Computed properties of ZnGa4P4S (R3m)

This crystal was derived from CdGa4P4S (R3m; itself a constructed crystal) by replacing Cd by Zn.

How was it computed?
Structure relaxed by r2SCAN in our DFT code. Also run on that structure: the hybrid HSE06 (our DFT code). Relaxed separately: PBEsol (our DFT code).

Computing times, on virtual CPUs of a shared AMD EPYC server
Method | k-points | One run
r2SCAN (our DFT code) | 7×7×7 | 97 s on 1 CPU
PBEsol (our DFT code) | 7×7×7 | 89 s on 1 CPU
r2SCAN+D3(BJ)-ATM (our DFT code) | 7×7×7 | 50 s on 1 CPU
RS-DDH (our DFT code) | 4×4×4 | 56 s on 2 CPUs
HSE06 (our DFT code) | 4×4×4 | 69 s on 2 CPUs
One run is the wall time to compute the 10-atom cell from scratch, at fixed geometry with those k-points, plus any analysis of its bands, orbitals and charges, which differs between methods. One run of RS-DDH (our DFT code) leaves out the run for its permittivity. Semilocal runs correct the energies, forces and stresses of HSE06 (our DFT code) for a coarse k-mesh, and a single run's time leaves them out.

The formation energy's elemental references include orthorhombic P and the S8 molecule. The HSE06 k-mesh is coarse, which can put its gap about 0.05 eV off.

What does the calculation predict?
Property | r2SCAN | HSE06 | PBEsol
Band gap (eV) | 1.83 | 2.28 | 1.45
Formation energy (eV/atom) | −0.605 | n/a | −0.479
Volume per atom (Å³) | 20.16 | n/a | 19.98
Mean static permittivity | 10.9 | n/a | 12.0
Harmonic-mean electron mass (m_e) | 0.331 | 0.342 | n/a

In r2SCAN the valence edge is mainly P p. Local-orbital LDA in the program CP2K disagrees on the harmonic-mean electron mass, giving 0.139 m_e. HLE16 in the program VASP disagrees on the harmonic-mean electron mass, giving 0.222 m_e.

What is known of its stability?
At 0 K, r2SCAN finds no imaginary vibration at the zone centre.

Where are the atoms?
data_ZnGa4P4S
_symmetry_space_group_name_H-M 'R3m'
_symmetry_Int_Tables_number 160
_cell_length_a 3.848
_cell_length_b 3.848
_cell_length_c 47.183
_cell_angle_alpha 90
_cell_angle_beta 90
_cell_angle_gamma 120
loop_
_atom_site_label
_atom_site_fract_x
_atom_site_fract_y
_atom_site_fract_z
P1 0 0 0.0479
P2 0 0 0.2483
P3 0 0 0.448
P4 0 0 0.8482
S1 0 0 0.6468
Ga1 0 0 0.1979
Ga2 0 0 0.3977
Ga3 0 0 0.5978
Ga4 0 0 0.7978
Zn1 0 0 0.9988